Relaxed structures from a DFT study of the reaction H(g) + NH2* → NH* + H2(g) (abstraction by a radical) at a surface Si atom on otherwise H-covered 4H-SiC(11-20)

They can include metastable forms and reference structures, such as a clean host or a free molecule. Learned potentials proposed many of the starting structures, and made any amorphous part.

A slab (C40H33NSi40), relaxed in r2SCAN+rVV10 with the first 32 atoms held:
114
Lattice="10.6518 0 0 0 10.0684 0 0 0 22.5" pbc="T T F"
H 0.185 2.021 6
H 5.511 2.021 6
H 3.736 4.538 6
H 9.062 4.538 6
H 1.59 7.055 6
H 6.916 7.055 6
H 3.365 9.572 6
H 8.691 9.572 6
H 3.172 2.25 6.335
H 8.498 2.25 6.335
H 1.397 4.767 6.335
H 6.723 4.767 6.335
H 3.929 7.284 6.335
H 9.255 7.284 6.335
H 0.379 9.801 6.335
H 5.704 9.801 6.335
Si 2.663 0 7.217
Si 7.989 0 7.217
C 2.663 1.89 7.217
C 7.989 1.89 7.217
Si 0.888 2.517 7.217
Si 6.213 2.517 7.217
C 0.888 4.407 7.217
C 6.213 4.407 7.217
Si 4.438 5.034 7.217
Si 9.764 5.034 7.217
C 4.438 6.924 7.217
C 9.764 6.924 7.217
Si 0.888 7.551 7.217
Si 6.213 7.551 7.217
C 0.888 9.441 7.217
C 6.213 9.441 7.217
Si 5.316 0.004 8.738
Si 10.643 0.004 8.738
C -0.001 1.895 8.743
C 5.324 1.895 8.742
Si 3.554 2.522 8.74
Si 8.881 2.521 8.738
C 8.881 4.402 8.745
Si 1.785 5.037 8.74
Si 7.11 5.038 8.738
C 1.776 6.928 8.742
C 7.102 6.929 8.742
Si 3.546 7.555 8.738
Si 8.872 7.555 8.738
C 3.546 9.436 8.745
C 8.872 9.436 8.745
C 3.556 4.403 8.75
Si 2.657 0.006 10.278
Si 7.983 0.002 10.277
C 2.665 1.899 10.277
C 7.988 1.895 10.273
Si 0.891 2.52 10.277
Si 6.215 2.52 10.276
C 0.896 4.406 10.276
C 6.216 4.406 10.272
Si 4.442 5.037 10.291
Si 9.772 5.036 10.278
C 4.437 6.929 10.272
C 9.764 6.929 10.274
Si 0.885 7.553 10.277
Si 6.21 7.554 10.276
C 0.884 9.44 10.273
C 6.208 9.44 10.273
Si 5.317 0.004 11.809
Si 10.643 0.001 11.808
C 5.322 1.892 11.814
C 10.646 1.889 11.81
Si 3.554 2.529 11.817
Si 8.881 2.523 11.806
C 3.561 4.411 11.848
C 8.877 4.404 11.812
Si 1.786 5.035 11.817
Si 7.109 5.036 11.804
C 1.778 6.925 11.814
C 7.105 6.925 11.811
Si 3.545 7.56 11.803
Si 8.872 7.556 11.808
C 3.548 9.44 11.813
C 8.874 9.437 11.815
Si 2.653 0.012 13.335
Si 7.983 0.015 13.337
C 2.638 1.88 13.314
C 7.972 1.887 13.317
Si 0.888 2.524 13.331
Si 6.224 2.528 13.326
C 0.852 4.384 13.308
C 6.195 4.388 13.306
Si 9.766 5.047 13.337
C 4.456 6.931 13.307
C 9.78 6.92 13.318
Si 0.879 7.557 13.332
Si 6.209 7.561 13.329
C 0.909 9.417 13.312
C 6.239 9.423 13.311
Si 4.462 5.066 13.383
H 3.128 2.264 14.213
H 8.482 2.26 14.213
H 1.383 4.708 14.211
H 6.722 4.733 14.206
H 3.958 7.319 14.204
H 9.271 7.293 14.215
H 0.395 9.767 14.217
H 5.723 9.768 14.217
H 0.2 2.053 14.572
H 5.535 2.059 14.572
H 9.075 4.586 14.578
H 1.569 7.088 14.576
H 6.891 7.09 14.573
H 3.339 9.615 14.578
H 8.668 9.62 14.579
N 3.778 4.627 14.907
H 4.205 3.905 15.466
H 3.359 5.336 15.489

A slab (C40H34NSi40, net moment 1 μB), relaxed in r2SCAN+rVV10 with the first 32 atoms held:
115
Lattice="10.6518 0 0 0 10.0684 0 0 0 22.5" pbc="T T F"
H 0.185 2.021 6
H 5.511 2.021 6
H 3.736 4.538 6
H 9.062 4.538 6
H 1.59 7.055 6
H 6.916 7.055 6
H 3.365 9.572 6
H 8.691 9.572 6
H 3.172 2.25 6.335
H 8.498 2.25 6.335
H 1.397 4.767 6.335
H 6.723 4.767 6.335
H 3.929 7.284 6.335
H 9.255 7.284 6.335
H 0.379 9.801 6.335
H 5.704 9.801 6.335
Si 2.663 0 7.217
Si 7.989 0 7.217
C 2.663 1.89 7.217
C 7.989 1.89 7.217
Si 0.888 2.517 7.217
Si 6.213 2.517 7.217
C 0.888 4.407 7.217
C 6.213 4.407 7.217
Si 4.438 5.034 7.217
Si 9.764 5.034 7.217
C 4.438 6.924 7.217
C 9.764 6.924 7.217
Si 0.888 7.551 7.217
Si 6.213 7.551 7.217
C 0.888 9.441 7.217
C 6.213 9.441 7.217
Si 5.316 0.004 8.738
Si 10.643 0.004 8.738
C -0.001 1.895 8.743
C 5.324 1.895 8.742
Si 3.554 2.522 8.74
Si 8.881 2.521 8.738
C 8.881 4.402 8.745
Si 1.785 5.037 8.74
Si 7.11 5.038 8.737
C 1.776 6.928 8.742
C 7.102 6.929 8.742
Si 3.546 7.555 8.738
Si 8.872 7.555 8.738
C 3.546 9.436 8.745
C 8.872 9.436 8.745
C 3.555 4.403 8.75
Si 2.658 0.006 10.278
Si 7.983 0.002 10.277
C 2.665 1.899 10.277
C 7.988 1.895 10.273
Si 0.891 2.52 10.278
Si 6.215 2.52 10.276
C 0.896 4.406 10.276
C 6.217 4.406 10.27
Si 4.442 5.037 10.291
Si 9.772 5.037 10.278
C 4.437 6.929 10.273
C 9.764 6.929 10.274
Si 0.885 7.553 10.277
Si 6.21 7.554 10.276
C 0.884 9.44 10.273
C 6.208 9.44 10.273
Si 5.318 0.003 11.809
Si 10.643 0.002 11.808
C 5.322 1.892 11.814
C 10.646 1.889 11.811
Si 3.554 2.528 11.816
Si 8.881 2.523 11.806
C 3.56 4.411 11.848
C 8.878 4.404 11.812
Si 1.785 5.035 11.818
Si 7.11 5.037 11.8
C 1.778 6.926 11.814
C 7.105 6.926 11.811
Si 3.545 7.56 11.804
Si 8.872 7.557 11.808
C 3.548 9.44 11.814
C 8.874 9.438 11.815
Si 2.653 0.012 13.335
Si 7.983 0.016 13.338
C 2.637 1.88 13.313
C 7.972 1.888 13.318
Si 0.888 2.524 13.331
Si 6.224 2.53 13.325
C 0.851 4.384 13.309
C 6.196 4.389 13.3
Si 9.764 5.047 13.338
C 4.455 6.931 13.309
C 9.779 6.92 13.318
Si 0.879 7.557 13.332
Si 6.209 7.56 13.33
C 0.909 9.418 13.312
C 6.239 9.423 13.311
Si 4.464 5.066 13.381
H 3.127 2.264 14.213
H 8.481 2.261 14.215
H 1.382 4.709 14.212
H 6.723 4.735 14.2
H 3.957 7.319 14.206
H 9.271 7.292 14.215
H 0.394 9.767 14.217
H 5.723 9.768 14.218
H 0.2 2.053 14.572
H 5.533 2.065 14.573
H 9.073 4.586 14.578
H 1.568 7.087 14.575
H 6.891 7.088 14.574
H 3.34 9.615 14.578
H 8.669 9.62 14.58
N 3.782 4.619 14.906
H 4.212 3.889 15.455
H 3.377 5.327 15.499
H 6.323 3.963 16.266

A slab (C40H32NSi40, net moment 1 μB), relaxed in r2SCAN+rVV10 with the first 32 atoms held:
113
Lattice="10.6518 0 0 0 10.0684 0 0 0 22.5" pbc="T T F"
H 0.185 2.021 6
H 5.511 2.021 6
H 3.736 4.538 6
H 9.062 4.538 6
H 1.59 7.055 6
H 6.916 7.055 6
H 3.365 9.572 6
H 8.691 9.572 6
H 3.172 2.25 6.335
H 8.498 2.25 6.335
H 1.397 4.767 6.335
H 6.723 4.767 6.335
H 3.929 7.284 6.335
H 9.255 7.284 6.335
H 0.379 9.801 6.335
H 5.704 9.801 6.335
Si 2.663 0 7.217
Si 7.989 0 7.217
C 2.663 1.89 7.217
C 7.989 1.89 7.217
Si 0.888 2.517 7.217
Si 6.213 2.517 7.217
C 0.888 4.407 7.217
C 6.213 4.407 7.217
Si 4.438 5.034 7.217
Si 9.764 5.034 7.217
C 4.438 6.924 7.217
C 9.764 6.924 7.217
Si 0.888 7.551 7.217
Si 6.213 7.551 7.217
C 0.888 9.441 7.217
C 6.213 9.441 7.217
Si 5.316 0.004 8.738
Si 10.643 0.004 8.739
C -0.001 1.895 8.743
C 5.324 1.895 8.743
Si 3.554 2.521 8.74
Si 8.881 2.521 8.739
C 3.555 4.402 8.747
C 8.881 4.402 8.744
Si 1.784 5.038 8.739
Si 7.11 5.038 8.737
C 1.776 6.929 8.743
C 7.102 6.929 8.743
Si 3.546 7.555 8.738
Si 8.873 7.555 8.739
C 3.546 9.436 8.745
C 8.872 9.436 8.745
Si 2.657 0.004 10.279
Si 7.983 0.003 10.278
C 2.665 1.896 10.276
C 7.988 1.895 10.274
Si 0.89 2.52 10.278
Si 6.216 2.519 10.277
C 0.895 4.406 10.273
C 6.216 4.406 10.271
Si 4.442 5.037 10.283
Si 9.772 5.037 10.277
C 4.437 6.929 10.275
C 9.764 6.929 10.274
Si 0.885 7.553 10.278
Si 6.21 7.554 10.277
C 0.883 9.44 10.274
C 6.208 9.44 10.274
Si 5.318 0.003 11.811
Si 10.645 0.003 11.81
C 5.323 1.892 11.815
C 10.647 1.891 11.812
Si 3.554 2.523 11.815
Si 8.882 2.523 11.807
C 3.554 4.407 11.831
C 8.878 4.405 11.812
Si 1.779 5.036 11.817
Si 7.113 5.037 11.801
C 1.777 6.926 11.815
C 7.105 6.926 11.812
Si 3.541 7.558 11.807
Si 8.874 7.558 11.809
C 3.548 9.439 11.818
C 8.874 9.439 11.815
Si 2.654 0.017 13.342
Si 7.985 0.016 13.338
C 2.641 1.887 13.318
C 7.972 1.887 13.317
Si 0.89 2.529 13.335
Si 6.222 2.525 13.332
C 0.852 4.387 13.309
C 6.198 4.388 13.305
Si 9.767 5.049 13.338
Si 4.458 5.053 13.342
C 4.458 6.93 13.319
C 9.78 6.922 13.318
Si 0.881 7.558 13.338
Si 6.215 7.56 13.334
C 0.91 9.421 13.313
C 6.239 9.421 13.313
H 3.133 2.276 14.219
H 8.481 2.259 14.214
H 1.39 4.713 14.209
H 6.718 4.739 14.206
H 3.947 7.305 14.214
H 9.272 7.294 14.216
H 0.396 9.769 14.218
H 5.724 9.767 14.22
H 0.198 2.053 14.571
H 5.532 2.062 14.576
H 9.071 4.588 14.575
H 1.571 7.088 14.577
H 6.898 7.087 14.576
H 3.342 9.617 14.581
H 8.67 9.62 14.58
N 3.647 4.619 14.832
H 4.261 4.758 15.64
